Relaxed surfaces of Zr4CuO2 (Cmcm)

Miller indices refer to the conventional cell with roughly a = 3.4 Å, b = 11.1 Å, c = 11.4 Å. A slab's termination, or an adsorbate's site, needn't be the most stable one. Unless it was free, the lattice is the bulk crystal's, which may come from another functional.

A (130) slab (8 Cu, 16 O and 32 Zr atoms), relaxed in r2SCAN:
56
Lattice="7.4985 0 0 0 11.3559 0 0 0 24.235" pbc="T T F"
Cu 7.057 8.517 7.461
Zr 2.166 8.517 7.822
Zr 4.954 6.922 7.993
Zr 4.954 10.112 7.993
O 2.69 6.4 8.089
O 2.69 10.634 8.089
O 5.902 0.732 8.502
O 5.902 4.946 8.502
Zr 0.515 5.701 8.581
Zr 0.515 11.333 8.581
Zr 3.583 1.203 8.962
Cu 1.425 2.839 9.038
Zr 3.583 4.475 8.962
Zr 6.265 2.839 9.052
Cu 4.757 8.517 10.069
Zr 7.413 8.517 10.063
Zr 2.673 6.889 10.413
Zr 2.673 10.145 10.413
O 0.406 6.432 10.652
O 0.406 10.602 10.652
Zr 5.758 0.032 10.798
Zr 5.758 5.646 10.798
O 3.59 0.73 11.212
O 3.59 4.948 11.212
Zr 1.322 1.272 11.369
Zr 1.322 4.406 11.369
Zr 4.105 2.839 11.583
Cu 6.704 2.839 11.662
Cu 2.541 8.517 12.573
Zr 5.14 8.517 12.652
Zr 0.425 6.95 12.866
Zr 0.425 10.084 12.866
O 5.656 6.408 13.023
O 5.656 10.626 13.023
Zr 3.487 5.71 13.437
Zr 3.487 11.324 13.437
O 1.341 0.754 13.583
O 1.341 4.924 13.583
Zr 6.572 1.211 13.822
Zr 6.572 4.467 13.822
Zr 1.832 2.839 14.172
Cu 4.488 2.839 14.166
Cu 0.322 8.517 15.197
Zr 2.98 8.517 15.183
Zr 5.662 6.88 15.273
Zr 5.662 10.153 15.273
Zr 1.232 0.023 15.654
Zr 1.232 5.655 15.654
O 3.343 6.41 15.733
O 3.343 10.624 15.733
O 6.555 0.722 16.146
O 6.555 4.956 16.146
Zr 4.291 1.244 16.242
Zr 4.291 4.434 16.242
Zr 7.079 2.839 16.413
Cu 2.188 2.839 16.774

A (130) slab with F added as an adsorbate (8 Cu, 1 F, 16 O and 32 Zr atoms), relaxed in r2SCAN with the first 28 atoms held:
57
Lattice="7.4985 0 0 0 11.3559 0 0 0 24.235" pbc="T T F"
Cu 7.057 8.517 6.211
Zr 2.166 8.517 6.572
Zr 4.954 6.922 6.743
Zr 4.954 10.112 6.743
O 2.69 6.4 6.839
O 2.69 10.634 6.839
O 5.902 0.732 7.252
O 5.902 4.946 7.252
Zr 0.515 5.701 7.331
Zr 0.515 11.333 7.331
Zr 3.583 1.203 7.712
Zr 3.583 4.475 7.712
Cu 1.425 2.839 7.788
Zr 6.265 2.839 7.802
Cu 4.757 8.517 8.819
Zr 7.413 8.517 8.813
Zr 2.673 6.889 9.163
Zr 2.673 10.145 9.163
O 0.406 6.432 9.402
O 0.406 10.602 9.402
Zr 5.758 0.032 9.548
Zr 5.758 5.646 9.548
O 3.59 0.73 9.962
O 3.59 4.948 9.962
Zr 1.322 1.272 10.119
Zr 1.322 4.406 10.119
Zr 4.105 2.839 10.333
Cu 6.704 2.839 10.412
Cu 2.537 8.517 11.337
Zr 5.14 8.517 11.403
Zr 0.425 6.942 11.62
Zr 0.425 10.092 11.62
O 5.658 6.411 11.779
O 5.658 10.623 11.779
Zr 3.495 5.716 12.184
Zr 3.495 11.318 12.183
O 1.341 0.752 12.328
O 1.341 4.926 12.328
Zr 6.547 1.221 12.585
Zr 6.546 4.457 12.585
Zr 1.823 2.839 12.878
Cu 4.455 2.839 12.934
Cu 0.341 8.517 13.945
Zr 3.001 8.517 13.948
Zr 5.69 6.881 14.033
Zr 5.69 10.153 14.033
Zr 1.249 0.048 14.408
Zr 1.249 5.63 14.408
O 3.368 6.389 14.487
O 3.368 10.645 14.487
O 6.583 0.724 14.914
O 6.583 4.955 14.914
Zr 4.276 1.226 15.009
Zr 4.276 4.452 15.009
Zr 7.163 2.839 15.153
Cu 2.19 2.839 15.459
F 5.281 2.838 16.298

A (130) slab with F added as an adsorbate (8 Cu, 1 F, 16 O and 32 Zr atoms), relaxed in r2SCAN with the first 28 atoms held:
57
Lattice="7.4985 0 0 0 11.3559 0 0 0 24.235" pbc="T T F"
Cu 7.057 8.517 6.211
Zr 2.166 8.517 6.572
Zr 4.954 6.922 6.743
Zr 4.954 10.112 6.743
O 2.69 6.4 6.839
O 2.69 10.634 6.839
O 5.902 0.732 7.252
O 5.902 4.946 7.252
Zr 0.515 5.701 7.331
Zr 0.515 11.333 7.331
Zr 3.583 1.203 7.712
Zr 3.583 4.475 7.712
Cu 1.425 2.839 7.788
Zr 6.265 2.839 7.802
Cu 4.757 8.517 8.819
Zr 7.413 8.517 8.813
Zr 2.673 6.889 9.163
Zr 2.673 10.145 9.163
O 0.406 6.432 9.402
O 0.406 10.602 9.402
Zr 5.758 0.032 9.548
Zr 5.758 5.646 9.548
O 3.59 0.73 9.962
O 3.59 4.948 9.962
Zr 1.322 1.272 10.119
Zr 1.322 4.406 10.119
Zr 4.105 2.839 10.333
Cu 6.704 2.839 10.412
Cu 2.534 8.517 11.311
Zr 5.133 8.517 11.437
Zr 0.414 6.941 11.619
Zr 0.414 10.093 11.619
O 5.658 6.41 11.809
O 5.658 10.624 11.809
Zr 3.488 5.699 12.181
Zr 3.488 11.335 12.181
O 1.338 0.75 12.327
O 1.338 4.928 12.327
Zr 6.57 1.228 12.56
Zr 6.57 4.45 12.56
Zr 1.821 2.839 12.92
Cu 4.477 2.839 12.918
Cu 0.299 8.517 13.911
Zr 2.943 8.517 13.917
Zr 5.638 6.894 14.074
Zr 5.638 10.14 14.074
Zr 1.18 0.017 14.395
Zr 1.18 5.661 14.395
O 3.28 6.393 14.473
O 3.28 10.641 14.473
O 6.514 0.712 14.881
O 6.514 4.965 14.881
Zr 4.266 1.235 14.983
Zr 4.266 4.443 14.983
Zr 7.053 2.839 15.144
F 4.771 8.517 15.368
Cu 2.164 2.839 15.515

A (130) slab (10 Cu, 20 O and 40 Zr atoms), relaxed in r2SCAN:
70
Lattice="7.4985 0 0 0 11.3559 0 0 0 26.727" pbc="T T F"
Cu 7.056 8.517 7.459
Zr 2.17 8.517 7.821
Zr 4.949 6.922 7.99
Zr 4.949 10.112 7.99
O 2.682 6.395 8.088
O 2.682 10.639 8.088
O 5.897 0.73 8.527
O 5.897 4.948 8.527
Zr 0.513 5.691 8.569
Zr 0.513 11.343 8.569
Zr 3.592 1.206 8.964
Cu 1.43 2.839 9.012
Zr 3.592 4.472 8.964
Zr 6.28 2.839 9.095
Cu 4.746 8.517 10.051
Zr 7.401 8.517 10.056
Zr 2.657 6.884 10.41
Zr 2.657 10.15 10.41
O 0.391 6.423 10.615
O 0.391 10.611 10.615
Zr 5.743 0.038 10.833
Zr 5.743 5.64 10.833
O 3.563 0.738 11.191
O 3.563 4.94 11.191
Zr 1.296 1.292 11.362
Zr 1.296 4.386 11.362
Zr 4.077 2.839 11.598
Cu 6.662 2.839 11.745
Cu 2.507 8.517 12.542
Zr 5.158 8.517 12.642
Zr 0.405 6.887 12.828
Zr 0.405 10.147 12.828
O 5.629 6.405 13.053
O 5.629 10.629 13.053
Zr 3.47 0 13.363
Zr 3.47 5.678 13.363
O 1.311 0.727 13.674
O 1.311 4.951 13.674
Zr 6.535 1.209 13.899
Zr 6.535 4.469 13.899
Zr 1.781 2.839 14.085
Cu 4.433 2.839 14.185
Cu 0.278 8.517 14.982
Zr 2.863 8.517 15.129
Zr 5.644 6.97 15.365
Zr 5.644 10.064 15.365
O 3.376 6.416 15.536
O 3.376 10.618 15.536
Zr 1.196 5.716 15.894
Zr 1.196 11.318 15.894
O 6.548 0.745 16.112
O 6.548 4.933 16.112
Zr 4.283 1.206 16.317
Zr 4.283 4.472 16.317
Cu 2.194 2.839 16.676
Zr 7.037 2.839 16.671
Zr 0.66 8.517 17.632
Cu 5.51 8.517 17.715
Zr 3.347 6.884 17.762
Zr 3.347 10.15 17.762
Zr 6.427 0.013 18.157
Zr 6.427 5.665 18.157
O 1.043 6.408 18.2
O 1.043 10.626 18.2
O 4.258 0.717 18.639
O 4.258 4.961 18.639
Zr 1.991 1.244 18.737
Zr 1.991 4.434 18.737
Zr 4.77 2.839 18.906
Cu 7.382 2.839 19.268

A (011) slab (6 Cu, 12 O and 24 Zr atoms), relaxed in r2SCAN with the first 17 atoms held:
42
Lattice="3.3948 0 0 0 15.8159 0 0 0 26.6376" pbc="T T F"
O 1.697 3.147 11.189
Zr 0 14.047 11.233
Zr 1.697 8.603 11.452
Cu 0 6.525 11.632
Zr 1.697 0.89 11.653
O 0 10.019 12.193
Zr 0 3.585 12.678
Zr 1.697 11.493 12.678
O 0 12.968 13.162
Cu 0 0.646 13.724
Zr 1.697 6.281 13.703
Zr 1.697 14.383 13.904
Zr 0 8.94 14.122
O 1.697 4.024 14.167
O 0 6.978 15.141
Zr 1.697 2.062 15.186
Zr 0 12.435 15.404
Cu 1.697 2.516 7.602
Zr 0 4.717 7.676
Zr 0 13.175 7.819
O 1.697 6.246 8.123
Zr 1.697 15.504 8.804
Zr 0 7.521 8.946
O 1.697 9.037 9.137
Zr 0 2.483 9.739
Cu 1.697 12.573 9.777
Zr 0 10.49 9.885
Zr 1.697 5.113 10.182
O 0 0.226 10.27
Zr 0 4.741 15.661
Cu 1.697 10.331 15.663
O 1.697 13.853 16.18
Zr 0 15.416 16.509
Zr 1.697 7.36 16.625
O 1.697 0.945 17.224
Cu 1.697 4.375 17.682
Zr 0 2.325 17.773
Zr 0 10.064 17.786
O 0 7.922 18.046
Zr 1.697 12.738 18.008
Zr 0 6.003 18.84
O 1.697 10.826 18.807

A (012) slab (10 Cu, 20 O and 40 Zr atoms), relaxed in r2SCAN:
70
Lattice="3.3948 0 0 0 24.7729 0 0 0 27.5968" pbc="T T F"
O 0 3.439 7.723
Zr 1.697 4.336 8.443
Cu 1.697 24.543 8.406
Zr 0 12.742 8.578
Zr 0 16.495 8.598
O 1.697 18.013 8.63
O 1.697 20.955 8.631
Zr 0 7.231 8.919
Zr 1.697 10.116 8.865
Zr 0 1.736 9.018
Zr 0 19.497 9.008
Zr 0 22.586 8.963
Cu 1.697 14.595 9.352
O 1.697 8.113 10.095
O 0 11.189 10.068
Cu 0 4.772 10.628
Zr 1.697 17.558 10.936
Zr 1.697 21.319 11.008
O 0 1.268 11.198
Zr 0 9.2 11.191
O 0 22.919 11.179
Zr 1.697 24.486 11.221
Zr 1.697 12.066 11.319
Zr 1.697 2.861 11.439
Zr 0 14.913 11.4
Zr 1.697 6.543 11.665
Cu 0 19.389 11.881
O 1.697 16.041 12.538
O 0 12.929 12.608
Cu 1.697 9.599 13.272
Zr 0 22.519 13.393
Zr 0 1.477 13.501
O 1.697 3.036 13.738
Zr 1.697 14.071 13.696
Zr 0 4.578 13.798
Zr 0 16.965 13.798
O 1.697 6.12 13.859
Zr 1.697 19.858 13.901
Zr 0 7.679 14.096
Zr 0 11.411 14.204
Cu 1.697 24.33 14.325
O 0 21 14.989
O 1.697 17.888 15.059
Cu 0 14.54 15.716
Zr 1.697 2.614 15.932
Zr 1.697 6.295 16.157
Zr 0 19.016 16.197
Zr 1.697 21.863 16.278
O 0 7.888 16.398
Zr 1.697 9.443 16.376
O 0 11.01 16.418
Zr 0 24.729 16.405
Zr 1.697 12.61 16.589
Zr 1.697 16.371 16.66
Cu 0 4.385 16.969
O 1.697 1.044 17.502
O 0 22.74 17.529
Cu 1.697 19.334 18.245
Zr 0 7.421 18.579
Zr 0 11.343 18.633
Zr 0 14.432 18.589
Zr 0 1.925 18.678
Zr 1.697 23.813 18.732
O 1.697 12.975 18.966
O 1.697 15.916 18.967
Zr 0 17.435 18.999
Zr 0 21.187 19.019
Zr 1.697 4.82 19.154
Cu 1.697 9.386 19.191
O 0 5.717 19.874

A (131) slab (10 Cu, 20 O and 40 Zr atoms), relaxed in r2SCAN with the first 22 atoms held:
70
Lattice="7.4985 0 0 2.3054 11.6261 0 0 0 26.7099" pbc="T T F"
Zr 3.497 2.08 11.269
O 3.032 4.24 11.302
Cu 6.144 2.05 11.402
Zr 0.765 3.705 11.405
Zr 2.123 9.478 11.59
O 7.354 9.92 11.908
Zr 5.193 10.558 12.368
O 3.032 11.195 12.828
Zr 5.958 0.012 13.146
Zr 7.316 5.784 13.331
Cu 1.937 7.439 13.334
O 5.049 5.249 13.434
Zr 4.584 7.41 13.468
Zr 2.888 4.478 13.585
Zr 1.192 1.545 13.703
O 8.225 3.706 13.736
Cu 3.838 1.516 13.836
Zr 5.958 3.171 13.839
Zr 7.316 8.944 14.024
O 5.049 9.386 14.342
Zr 2.888 10.024 14.802
O 8.225 10.661 15.262
Zr 7.211 0.034 7.814
O 5.285 0.844 7.944
Zr 3.155 1.068 8.33
Cu 6.56 8.501 8.421
O 2.173 6.29 8.521
Zr 4.429 6.841 8.563
O 5.36 4.848 8.713
Zr 9.165 8.42 8.688
Cu 0.909 2.637 8.767
Zr 5.756 2.701 8.922
Zr 7.498 5.524 8.893
Zr 3.052 4.234 9.032
Zr 4.447 9.993 9.197
O 2.188 10.376 9.535
Zr 7.49 11.135 9.899
O 2.981 0.127 10.387
Zr 0.749 0.585 10.67
Zr 2.122 6.314 10.908
Cu 4.222 7.98 10.918
Zr 6.878 7.984 10.963
Zr 5.192 5.01 11.117
O 7.355 5.821 11.056
Zr 5.956 11.114 15.532
Zr 5.047 5.314 15.775
Cu 7.152 6.942 15.781
O 2.764 4.732 15.859
Zr 2.284 6.881 15.874
Zr 8.071 3.964 16.047
O 5.922 3.154 16.096
Cu 1.556 0.981 16.249
Zr 6.395 0.976 16.192
Zr 3.661 2.675 16.217
Zr 5.022 8.432 16.512
O 2.731 8.822 16.84
Zr 8.052 9.458 17.286
O 5.976 10.229 17.692
Zr 3.718 10.583 17.955
Zr 2.676 4.746 18.137
Zr 5.777 3.43 18.246
Cu 4.853 6.222 18.283
Zr 7.489 6.309 18.296
Zr 4.149 0.564 18.413
O 7.896 4.128 18.449
Zr 1.39 2.126 18.584
O 3.622 2.683 18.601
Cu 6.783 0.467 18.722
Zr 2.723 7.777 18.832
O 8.186 8.136 18.956

A (112) slab (8 Cu, 16 O and 32 Zr atoms), relaxed in r2SCAN:
56
Lattice="5.76 0 0 2.0008 13.0787 0 0 0 26.2544" pbc="T T F"
Cu 1.159 2.476 7.832
Zr 2.876 4.436 7.803
O 5.914 12.986 7.875
O 1.621 6.043 8.307
Zr 4.54 1.715 8.679
Zr 3.999 12.967 8.675
Zr 6.74 11.414 8.96
Zr 5.713 4.898 9.077
Zr 1.269 8 9.1
Zr 3.831 9.896 9.111
O 3.894 3.648 9.614
Cu 4.549 7.507 9.822
Zr 1.97 2.615 10.295
Zr 2.773 5.582 10.328
O 1.878 9.799 10.326
O 4.921 11.494 10.277
Cu 0.2 0.624 10.64
O 0.827 4.541 11.083
Zr 3.516 0.141 11.521
Zr 3.019 11.321 11.557
Zr 4.747 3.305 11.699
Zr 5.769 9.821 11.704
Zr 2.78 8.338 11.847
Zr 5.923 6.52 11.905
O 2.94 2.096 12.394
Cu 3.505 5.954 12.874
Zr 1.751 3.946 13.087
O 6.585 8.223 13.124
O 3.935 9.888 13.13
Zr 1.007 1.086 13.167
Cu 7.015 12.156 13.381
O 5.579 2.936 13.861
Zr 4.596 11.591 14.349
Zr 1.979 9.773 14.407
Zr 3.772 1.727 14.555
Zr 4.751 8.29 14.551
Zr 5.002 4.891 14.733
Zr 1.74 6.789 14.698
O 1.932 0.491 15.172
Cu 2.559 4.408 15.614
O 2.882 8.312 15.928
Zr 1.987 12.529 15.927
Zr 0.789 2.417 15.959
O 5.598 6.616 15.978
Cu 5.97 10.603 16.432
O 4.625 1.384 16.641
Zr 6.689 8.214 17.143
Zr 2.806 0.134 17.178
Zr 3.491 10.111 17.154
Zr 3.78 6.697 17.295
Zr 3.979 3.317 17.575
Zr 6.521 5.143 17.579
O 3.139 12.068 17.947
Cu 1.6 2.556 18.422
O 4.605 5.125 18.38
Zr 5.642 0.597 18.452

A (011) slab (6 Cu, 12 O and 24 Zr atoms), relaxed in r2SCAN:
42
Lattice="3.3948 0 0 0 15.8159 0 0 0 25.8815" pbc="T T F"
Zr 0 14.031 7.548
Zr 1.697 0.825 7.816
O 1.697 2.898 7.766
Cu 0 6.462 7.888
Zr 1.697 8.662 7.967
O 0 10.087 8.428
Zr 0 3.587 8.839
Zr 1.697 11.451 9.145
O 0 13.014 9.464
Cu 0 0.652 9.874
Zr 1.697 6.328 9.973
Zr 1.697 14.406 10.241
O 1.697 3.945 10.37
Zr 0 8.988 10.486
Zr 1.697 2.007 11.448
O 0 6.979 11.449
Zr 0 4.713 11.846
Zr 0 12.445 11.76
Cu 1.697 10.374 11.994
O 1.697 13.851 12.482
Zr 1.697 7.417 12.941
Zr 0 15.325 12.941
O 1.697 0.982 13.399
Cu 1.697 4.459 13.888
Zr 0 10.12 14.036
Zr 0 2.388 14.121
O 0 7.854 14.433
Zr 1.697 12.826 14.433
Zr 0 5.845 15.396
O 1.697 10.888 15.512
Zr 1.697 0.427 15.64
Zr 1.697 8.505 15.908
Cu 0 14.181 16.008
O 0 1.819 16.418
Zr 1.697 3.383 16.737
Zr 0 11.246 17.043
O 0 4.746 17.454
Zr 1.697 6.172 17.915
Cu 0 8.371 17.994
O 1.697 11.935 18.115
Zr 1.697 14.008 18.065
Zr 0 0.802 18.333

A (041) slab (16 Cu, 32 O and 64 Zr atoms), relaxed in r2SCAN:
112
Lattice="6.7896 0 0 1.6974 23.3692 0 0 0 25.6987" pbc="T T F"
Zr 1.697 17.839 7.891
Cu 1.697 20.67 7.871
Cu 5.092 20.786 7.89
Zr 3.402 5.346 8.008
Zr 6.783 5.349 8.008
O 3.366 11.303 8.015
O 6.817 11.303 8.018
Zr 3.392 1.823 8.68
Zr 6.792 1.83 8.67
O 3.366 7.26 8.713
O 6.819 7.261 8.712
Zr 3.465 9.381 8.849
Zr 6.719 9.382 8.852
Zr 1.698 12.205 8.936
Zr 5.091 12.161 8.886
Zr 3.279 15.226 9.042
Zr 6.905 15.226 9.042
O 3.426 17.446 9.003
O 6.758 17.446 9.004
Zr 3.37 22.623 8.979
Zr 6.815 22.624 8.98
Cu 1.7 3.778 9.33
Cu 5.09 3.766 9.334
Zr 3.373 19.709 9.776
Zr 6.812 19.709 9.775
O 3.41 13.297 10.071
O 6.774 13.297 10.071
O 3.394 0.245 10.214
O 6.791 0.25 10.223
Zr 1.699 6.855 10.193
Zr 5.091 6.854 10.167
Zr 5.092 17.372 10.456
Cu 1.698 9.886 10.696
Zr 1.698 17.333 10.692
Cu 5.09 9.912 10.793
O 5.092 19.519 11.324
Zr 1.7 1.275 11.391
Zr 5.089 1.272 11.388
Zr 3.396 4.262 11.401
Zr 6.789 4.259 11.379
Zr 5.092 14.134 11.418
O 1.697 19.537 11.398
Zr 5.092 21.75 11.433
Zr 1.698 14.174 11.506
Zr 1.698 21.771 11.524
O 3.402 6.467 11.698
O 6.783 6.46 11.694
Zr 3.387 11.747 11.824
Zr 6.797 11.747 11.825
Cu 3.501 16.079 12.237
Cu 6.684 16.078 12.237
Zr 3.386 8.653 12.436
Zr 6.799 8.656 12.439
O 6.788 2.355 12.54
O 3.396 2.33 12.564
Zr 3.441 19.147 12.849
Zr 6.743 19.148 12.849
O 5.091 12.596 13.135
O 1.699 12.571 13.159
Zr 1.688 6.269 13.26
Zr 5.101 6.273 13.263
Cu 3.501 22.217 13.462
Cu 6.684 22.216 13.461
Zr 1.69 3.179 13.873
Zr 5.1 3.179 13.874
O 1.704 8.465 14.005
O 5.085 8.459 14
Zr 6.789 0.752 14.193
Zr 1.697 16.524 14.174
Zr 3.395 0.791 14.281
Zr 1.698 10.667 14.32
Zr 5.091 10.664 14.297
Zr 3.398 13.654 14.31
Zr 6.787 13.651 14.308
Zr 5.092 16.545 14.266
O 1.697 18.758 14.301
O 5.092 18.776 14.374
Cu 3.397 5.013 14.905
Cu 6.789 5.039 15.003
Zr 1.697 20.962 15.007
Zr 5.093 20.923 15.242
Zr 3.396 8.072 15.532
Zr 6.788 8.07 15.506
O 1.696 14.676 15.476
O 5.093 14.681 15.485
O 1.713 1.629 15.627
O 5.077 1.628 15.628
Zr 3.373 18.586 15.923
Zr 6.812 18.586 15.923
Cu 6.787 11.148 16.369
Cu 3.397 11.159 16.365
Zr 3.37 15.671 16.718
Zr 6.815 15.672 16.719
O 3.426 20.849 16.695
O 6.759 20.849 16.695
Zr 3.279 23.069 16.656
Zr 6.905 23.069 16.657
Zr 6.789 2.721 16.762
Zr 3.396 2.765 16.813
Zr 1.768 5.544 16.846
Zr 5.022 5.545 16.85
O 1.668 7.664 16.986
O 5.121 7.665 16.986
Zr 1.695 13.096 17.028
Zr 5.095 13.103 17.019
O 1.67 3.623 17.681
O 5.121 3.623 17.684
Zr 1.704 9.577 17.69
Zr 5.085 9.58 17.69
Cu 5.092 17.509 17.808
Cu 1.697 17.625 17.828
Zr 1.697 20.456 17.808

A (133) slab (10 Cu, 20 O and 40 Zr atoms), relaxed in r2SCAN with the first 25 atoms held:
70
Lattice="7.4985 0 0 -0.5822 13.5957 0 0 0 25.3065" pbc="T T F"
Zr 0.183 12.956 10.694
O 2.161 5.517 10.757
Zr 4.428 6.053 10.853
O 4.467 10.425 11.005
Cu 6.548 7.597 11.448
Zr 1.696 7.522 11.562
Zr 2.305 10.855 11.663
Zr 3.497 0.592 11.763
Cu 6.144 0.517 11.877
O 0.144 11.286 12.321
Zr 0.765 2.061 12.473
O 3.032 2.598 12.568
Zr 4.428 8.755 12.631
Zr 5.193 3.372 12.704
O -0.144 4.147 12.839
Zr 5.376 11.585 12.776
Zr 2.123 4.683 12.934
O 2.161 9.055 13.086
Cu 4.242 6.227 13.53
Zr 6.889 6.152 13.644
Zr 0 9.485 13.744
Zr 0.609 12.818 13.845
Cu 3.256 12.743 13.959
O 5.337 9.916 14.402
Zr 5.958 0.691 14.554
Cu 3.291 3.341 7.688
Zr 7.423 0.174 7.836
Zr 0.666 3.442 7.836
O 0.114 5.512 8.23
O 5.297 0.298 8.265
Zr 5.358 4.804 8.43
Zr 3.138 0.657 8.53
O 4.447 6.906 8.635
Zr 1.413 11.384 8.608
Zr 2.264 6.095 8.69
Zr 6.671 7.405 8.818
O 6.719 11.866 8.887
Cu 1.32 8.832 9.241
Zr 3.918 8.851 9.542
Zr 5.794 1.959 9.637
Zr 4.622 12.238 9.645
Cu 0.998 1.851 9.837
O 2.421 12.631 10.209
Zr 3.047 3.388 10.322
Zr 6.714 10.143 10.444
O 5.314 3.971 10.528
Zr -0.018 4.753 10.57
O 0.707 1.243 14.576
Zr 2.091 7.376 14.68
Zr 2.889 1.985 14.811
O 5.056 2.803 14.895
Zr 3.061 10.272 14.891
Zr 7.312 3.376 15.114
O -0.182 7.656 15.246
Cu 1.926 4.882 15.534
Zr 4.543 4.797 15.841
Zr 5.102 8.141 15.833
Zr 5.862 11.488 15.875
Cu 0.94 11.493 16.183
O 3.01 8.581 16.287
Zr 3.096 12.94 16.571
Zr 0.611 0.661 16.682
Zr -0.188 5.979 16.817
Zr 0.936 8.938 16.756
O 5.342 13.433 16.751
O 5.274 6.402 16.934
Zr 5.006 1.925 16.969
O 2.725 1.251 17.143
Zr 2.216 3.283 17.559
Cu 7.128 3.3 17.749

A (152) slab (12 Cu, 24 O and 48 Zr atoms), relaxed in r2SCAN:
84
Lattice="10.1156 0 0 -4.4191 11.9417 0 0 0 25.4391" pbc="T T F"
O 2.49 3.797 7.797
Zr 1.687 5.702 7.758
Zr 2.68 1.73 7.95
Cu 3.628 7.53 8.153
Zr 2.934 11.589 8.234
Cu 5.196 1.294 8.337
O 5.051 11.051 8.427
Zr 1.248 8.985 8.52
O -0.897 9.588 8.479
Zr 4.492 4.256 8.583
Zr -2.94 10.312 8.566
O 6.664 4.818 8.721
Zr 6.143 6.95 9.069
Zr 7.212 2.65 9.205
Zr -1.243 5.185 9.222
Zr -0.232 1.015 9.36
O -0.684 3.143 9.69
Zr 0 11.096 9.893
Zr 1.537 3.689 10.028
Cu 0.801 6.772 9.962
Zr 4.409 9.672 10.039
O 2.23 10.412 9.987
O 6.557 8.855 10.116
Zr -1.307 8.319 10.217
Cu 2.189 0.614 10.261
Zr 3.405 6.495 10.58
O 3.744 4.312 10.657
Zr 4.382 2.09 10.873
Zr 6.009 4.669 11.103
Zr 7.016 0.281 11.292
O 6.665 2.464 11.385
Cu -1.939 6.135 11.609
Zr -2.859 10.393 11.722
O 3.711 8.333 11.812
Zr 1.545 9.133 11.778
Cu 9.596 0.112 11.858
Zr 8.83 3.109 11.864
O -0.642 9.807 11.865
Zr 5.981 7.712 12.055
O 0.905 3.741 12.293
Zr 0.55 5.907 12.444
Zr 1.557 1.566 12.648
Zr 3.156 4.09 12.791
Zr -0.256 11.69 12.995
O 3.807 1.915 13.146
Zr 4.428 9.885 13.384
Zr 5.998 2.546 13.575
Cu 5.232 5.544 13.581
O 0.936 7.79 13.574
O -3.418 9.264 13.627
Zr 3.152 7.204 13.717
Zr -1.251 8.464 13.662
Cu 2.233 11.462 13.83
O 8.164 3.191 14.054
Zr 7.812 5.375 14.147
Zr 8.819 0.987 14.336
Zr 0.33 3.566 14.566
O 0.969 1.344 14.782
Zr -3.111 11.103 14.859
Cu 2.524 5.041 15.178
Zr 1.6 9.278 15.222
O 3.852 8.742 15.323
Zr 3.176 1.967 15.411
Zr 6 7.925 15.4
Zr 0.293 6.502 15.546
O -1.937 7.185 15.452
Cu -0.508 10.825 15.477
O 5.397 2.512 15.749
Zr 4.945 4.641 16.079
Zr 5.955 0.471 16.217
Zr 7.616 3.005 16.234
Zr 4.266 10.647 16.37
O 8.164 0.838 16.719
Zr 0.221 1.4 16.856
Zr 3.234 7.286 16.873
Zr -0.954 8.612 16.919
O 5.358 6.546 17.012
O 1.19 8.01 16.96
Cu -0.483 4.361 17.102
Zr 7.475 6.008 17.205
Cu -3.335 10.067 17.286
Zr 2.033 3.926 17.489
O 2.222 1.859 17.642
Zr -1.393 11.896 17.681

A (132) slab (10 Cu, 20 O and 40 Zr atoms), relaxed in r2SCAN with the first 27 atoms held:
70
Lattice="7.4985 0 0 -2.8876 12.4014 0 0 0 26.2932" pbc="T T F"
Zr 0.765 10.304 11.217
Zr -0.183 7.489 11.549
O 5.049 7.861 11.948
Zr 3.497 11.698 12.064
Cu -1.355 11.643 12.189
Zr 3.653 0.864 12.517
O 5.919 1.409 12.521
Zr 0.582 2.195 12.524
O 2.744 2.981 12.527
Zr 5.01 3.526 12.531
Zr 2.888 8.396 12.524
Cu -0.369 5.148 12.86
Zr 2.278 5.093 12.984
O 0.726 8.93 13.1
Zr -1.54 9.302 13.499
Zr 5.01 6.488 13.831
O 2.744 6.859 14.23
Zr 1.192 10.697 14.346
Cu 3.838 10.642 14.47
O 3.614 0.407 14.802
Zr 5.775 1.193 14.806
O 0.438 1.98 14.809
Zr 2.705 2.524 14.813
Zr 0.582 7.394 14.806
Zr -1.54 12.264 14.799
Cu 4.824 4.147 15.141
Zr -0.027 4.092 15.266
Cu 6.21 1.425 7.568
Zr 3.597 1.416 7.747
O 3.051 3.537 7.737
O -0.133 4.995 7.94
Zr 0.802 2.932 8.077
Zr 5.17 4.171 8.144
Zr 2.143 5.532 8.069
Zr -0.249 10.464 8.17
Cu 4.263 7.195 8.266
Zr -0.633 7.037 8.501
O -2.244 10.963 8.651
Zr 3.138 11.325 8.856
Zr 2.105 8.461 9.315
O -0.123 8.808 9.694
Zr 1.193 0.322 9.753
Cu 3.856 0.194 9.98
Zr 5.949 1.798 10.176
Zr 2.909 3.221 10.195
Zr 5.195 9.417 10.232
O 0.722 2.443 10.279
O 5.071 3.998 10.336
Zr -0.188 4.529 10.273
Zr 4.571 6.149 10.645
Cu 1.92 6.159 10.613
O 3.024 9.951 10.774
O -1.626 7.922 15.425
Zr 3.624 8.352 15.815
Zr 2.686 5.413 16.11
O 0.418 5.831 16.555
Zr -1.068 9.728 16.577
Zr 3.462 0.213 16.938
Cu 1.52 9.786 16.893
Zr 0.369 1.552 17.047
Zr 3.669 11.302 17.011
Zr 5.67 6.352 17.121
O -1.599 11.806 17.121
O 5.583 0.889 17.203
Cu 2.555 2.964 17.463
Zr 5.192 3.063 17.51
O 3.619 6.912 17.473
Zr 1.509 7.33 17.857
Zr 0.44 4.45 18.307
O 5.884 4.77 18.497
